Relaxed structures from a DFT study of WF6 adsorbed on bare Ru(0001)

They can include metastable forms and reference structures, such as a clean host or a free molecule. Learned potentials proposed many of the starting structures, and made any amorphous part.

A slab (F6Ru64W), relaxed in r2SCAN+rVV10 with the first 32 atoms held:
71
Lattice="10.788 0 0 -5.394 9.3427 0 0 0 27" pbc="T T F"
Ru 0 1.557 5
Ru 2.697 1.557 5
Ru 5.394 1.557 5
Ru 8.091 1.557 5
Ru -1.349 3.893 5
Ru 1.349 3.893 5
Ru 4.045 3.893 5
Ru 6.743 3.893 5
Ru -2.697 6.229 5
Ru 0 6.229 5
Ru 2.697 6.229 5
Ru 5.394 6.229 5
Ru -4.045 8.564 5
Ru -1.349 8.564 5
Ru 1.349 8.564 5
Ru 4.045 8.564 5
Ru 1.349 0.779 7.126
Ru 4.045 0.779 7.126
Ru 6.743 0.779 7.126
Ru 9.44 0.779 7.126
Ru 0 3.114 7.126
Ru 2.697 3.114 7.126
Ru 5.394 3.114 7.126
Ru 8.091 3.114 7.126
Ru -1.349 5.45 7.126
Ru 1.349 5.45 7.126
Ru 4.045 5.45 7.126
Ru 6.743 5.45 7.126
Ru -2.697 7.786 7.126
Ru 0 7.786 7.126
Ru 2.697 7.786 7.126
Ru 5.394 7.786 7.126
Ru 5.386 1.562 9.235
Ru 8.124 1.573 9.184
Ru 1.351 8.528 9.184
Ru 4.052 8.561 9.248
Ru 0.006 1.551 9.272
Ru 2.698 1.552 9.257
Ru -1.344 3.896 9.27
Ru 1.357 3.888 9.271
Ru 4.051 3.895 9.256
Ru 6.755 3.888 9.27
Ru -2.689 6.224 9.257
Ru 0 6.223 9.269
Ru 2.705 6.227 9.272
Ru 5.401 6.221 9.251
Ru -4.036 8.562 9.251
Ru -1.338 8.556 9.27
Ru 6.76 0.768 11.178
Ru 9.431 0.746 11.304
Ru 1.344 0.78 11.293
Ru 3.999 0.769 11.331
Ru 0.024 3.127 11.301
Ru 2.669 3.131 11.297
Ru 8.104 3.103 11.339
Ru 5.379 3.16 11.331
Ru 1.349 5.422 11.301
Ru -1.351 5.452 11.304
Ru 4.042 5.453 11.293
Ru 6.748 5.476 11.299
Ru -2.717 7.768 11.299
Ru 0.016 7.781 11.339
Ru 2.721 7.809 11.303
Ru 5.426 7.767 11.294
F 2.812 9.278 13.161
F 4.32 0.842 13.535
W 6.271 1.052 13.475
F 7.774 2.372 13.483
F 5.477 2.845 13.535
F 0.486 8.432 13.483
F 6.909 0.683 15.194

A slab (F6Ru64W), relaxed in r2SCAN+rVV10 with the first 32 atoms held:
71
Lattice="10.788 0 0 -5.394 9.3427 0 0 0 27" pbc="T T F"
Ru 0 1.557 5
Ru 2.697 1.557 5
Ru 5.394 1.557 5
Ru 8.091 1.557 5
Ru -1.349 3.893 5
Ru 1.349 3.893 5
Ru 4.045 3.893 5
Ru 6.743 3.893 5
Ru -2.697 6.229 5
Ru 0 6.229 5
Ru 2.697 6.229 5
Ru 5.394 6.229 5
Ru -4.045 8.564 5
Ru -1.349 8.564 5
Ru 1.349 8.564 5
Ru 4.045 8.564 5
Ru 1.349 0.779 7.126
Ru 4.045 0.779 7.126
Ru 6.743 0.779 7.126
Ru 9.44 0.779 7.126
Ru 0 3.114 7.126
Ru 2.697 3.114 7.126
Ru 5.394 3.114 7.126
Ru 8.091 3.114 7.126
Ru -1.349 5.45 7.126
Ru 1.349 5.45 7.126
Ru 4.045 5.45 7.126
Ru 6.743 5.45 7.126
Ru -2.697 7.786 7.126
Ru 0 7.786 7.126
Ru 2.697 7.786 7.126
Ru 5.394 7.786 7.126
Ru 2.705 1.552 9.249
Ru 8.101 1.552 9.249
Ru -1.339 3.887 9.249
Ru 1.357 3.887 9.249
Ru 4.052 3.886 9.248
Ru 6.755 3.886 9.25
Ru 0.01 6.223 9.241
Ru 5.403 6.226 9.248
Ru -4.037 8.56 9.249
Ru -1.34 8.56 9.243
Ru 1.358 8.559 9.242
Ru 4.055 8.56 9.249
Ru 5.403 1.549 9.251
Ru 0.009 1.552 9.268
Ru -2.686 6.225 9.251
Ru 2.704 6.225 9.251
Ru 1.374 0.764 11.316
Ru 4.068 0.776 11.29
Ru 6.729 0.776 11.29
Ru 9.424 0.763 11.317
Ru 0.006 3.137 11.317
Ru 2.729 3.129 11.287
Ru 5.398 3.109 11.295
Ru 8.07 3.127 11.286
Ru 4.049 5.449 11.295
Ru 6.75 5.449 11.295
Ru -1.353 5.463 11.29
Ru 1.363 5.464 11.291
Ru -2.684 7.768 11.29
Ru 0.003 7.784 11.299
Ru 2.692 7.767 11.291
Ru 5.397 7.751 11.287
F 1.293 0.812 13.608
F 9.504 0.811 13.614
F 0.005 3.048 13.613
W 0.007 1.557 14.81
F 0.01 0.01 15.809
F -1.336 2.33 15.805
F 1.354 2.33 15.8

A slab (F6Ru64W), relaxed in rev-vdW-DF2 with the first 32 atoms held:
71
Lattice="10.8452 0 0 -5.4226 9.3922 0 0 0 27.1431" pbc="T T F"
Ru 0 1.565 5.026
Ru 2.711 1.565 5.026
Ru 5.423 1.565 5.026
Ru 8.134 1.565 5.026
Ru -1.356 3.914 5.026
Ru 1.356 3.914 5.026
Ru 4.066 3.914 5.026
Ru 6.779 3.914 5.026
Ru -2.711 6.262 5.026
Ru 0 6.262 5.026
Ru 2.711 6.262 5.026
Ru 5.423 6.262 5.026
Ru -4.066 8.609 5.026
Ru -1.356 8.609 5.026
Ru 1.356 8.609 5.026
Ru 4.066 8.609 5.026
Ru 1.356 0.783 7.164
Ru 4.066 0.783 7.164
Ru 6.779 0.783 7.164
Ru 9.49 0.783 7.164
Ru 0 3.131 7.164
Ru 2.711 3.131 7.164
Ru 5.423 3.131 7.164
Ru 8.134 3.131 7.164
Ru -1.356 5.479 7.164
Ru 1.356 5.479 7.164
Ru 4.066 5.479 7.164
Ru 6.779 5.479 7.164
Ru -2.711 7.827 7.164
Ru 0 7.827 7.164
Ru 2.711 7.827 7.164
Ru 5.423 7.827 7.164
Ru 5.435 6.268 9.246
Ru 0.004 1.561 9.298
Ru 2.715 1.551 9.294
Ru 5.436 1.567 9.321
Ru 8.137 1.56 9.296
Ru -1.35 3.908 9.298
Ru 1.355 3.91 9.302
Ru 4.076 3.894 9.255
Ru 6.776 3.907 9.301
Ru -2.699 6.257 9.307
Ru 0 6.261 9.3
Ru 2.716 6.263 9.291
Ru -4.062 8.609 9.302
Ru -1.343 8.61 9.312
Ru 1.367 8.611 9.314
Ru 4.07 8.604 9.306
Ru 1.347 0.761 11.349
Ru -0.035 3.11 11.348
Ru 2.704 3.119 11.34
Ru 4.091 5.453 11.329
Ru 6.796 5.497 11.344
Ru 5.449 7.829 11.347
Ru 4.069 0.755 11.357
Ru 6.785 0.781 11.363
Ru 9.494 0.797 11.36
Ru 8.148 3.125 11.357
Ru 5.435 3.17 11.413
Ru -1.365 5.479 11.351
Ru 1.319 5.479 11.385
Ru -2.702 7.832 11.359
Ru -0.019 7.844 11.357
Ru 2.724 7.841 11.404
F 2.793 3.439 13.385
F 5.152 3.986 13.469
F 1.562 5.462 13.617
F 2.997 7.308 13.602
W 3.54 5.386 13.707
F 5.013 6.323 14.369
F 3.532 4.532 15.394

A slab (F6Ru64W), relaxed in vdW-DF2 with the first 32 atoms held:
71
Lattice="11.1785 0 0 -5.5893 9.6809 0 0 0 27.9774" pbc="T T F"
Ru 0 1.613 5.181
Ru 2.795 1.613 5.181
Ru 5.589 1.613 5.181
Ru 8.384 1.613 5.181
Ru -1.398 4.034 5.181
Ru 1.398 4.034 5.181
Ru 4.191 4.034 5.181
Ru 6.987 4.034 5.181
Ru -2.795 6.455 5.181
Ru 0 6.455 5.181
Ru 2.795 6.455 5.181
Ru 5.589 6.455 5.181
Ru -4.191 8.874 5.181
Ru -1.398 8.874 5.181
Ru 1.398 8.874 5.181
Ru 4.191 8.874 5.181
Ru 1.398 0.807 7.384
Ru 4.191 0.807 7.384
Ru 6.987 0.807 7.384
Ru 9.782 0.807 7.384
Ru 0 3.227 7.384
Ru 2.795 3.227 7.384
Ru 5.589 3.227 7.384
Ru 8.384 3.227 7.384
Ru -1.398 5.647 7.384
Ru 1.398 5.647 7.384
Ru 4.191 5.647 7.384
Ru 6.987 5.647 7.384
Ru -2.795 8.068 7.384
Ru 0 8.068 7.384
Ru 2.795 8.068 7.384
Ru 5.589 8.068 7.384
Ru 4.201 4.017 9.538
Ru 5.596 6.459 9.529
Ru 0.004 1.609 9.582
Ru 2.796 1.598 9.578
Ru 5.604 1.618 9.612
Ru 8.385 1.609 9.581
Ru -1.392 4.029 9.583
Ru 1.396 4.031 9.586
Ru 6.983 4.028 9.588
Ru -2.782 6.451 9.592
Ru -0.004 6.454 9.587
Ru 2.801 6.455 9.575
Ru -4.187 8.874 9.587
Ru -1.384 8.876 9.597
Ru 1.41 8.876 9.604
Ru 4.193 8.868 9.591
Ru 1.386 0.781 11.694
Ru 4.193 0.775 11.703
Ru 6.994 0.804 11.712
Ru 9.786 0.824 11.706
Ru -0.036 3.206 11.693
Ru 2.784 3.211 11.678
Ru 8.4 3.222 11.703
Ru -1.41 5.648 11.698
Ru 4.208 5.614 11.713
Ru 1.352 5.651 11.722
Ru 7.007 5.671 11.685
Ru -2.783 8.073 11.704
Ru -0.021 8.086 11.703
Ru 2.811 8.089 11.748
Ru 5.617 8.072 11.688
Ru 5.612 3.267 11.762
F 2.907 3.556 13.768
F 5.316 4.101 13.893
F 1.692 5.634 14.034
F 3.18 7.49 14.023
W 3.7 5.531 14.155
F 5.212 6.464 14.829
F 3.645 4.636 15.859
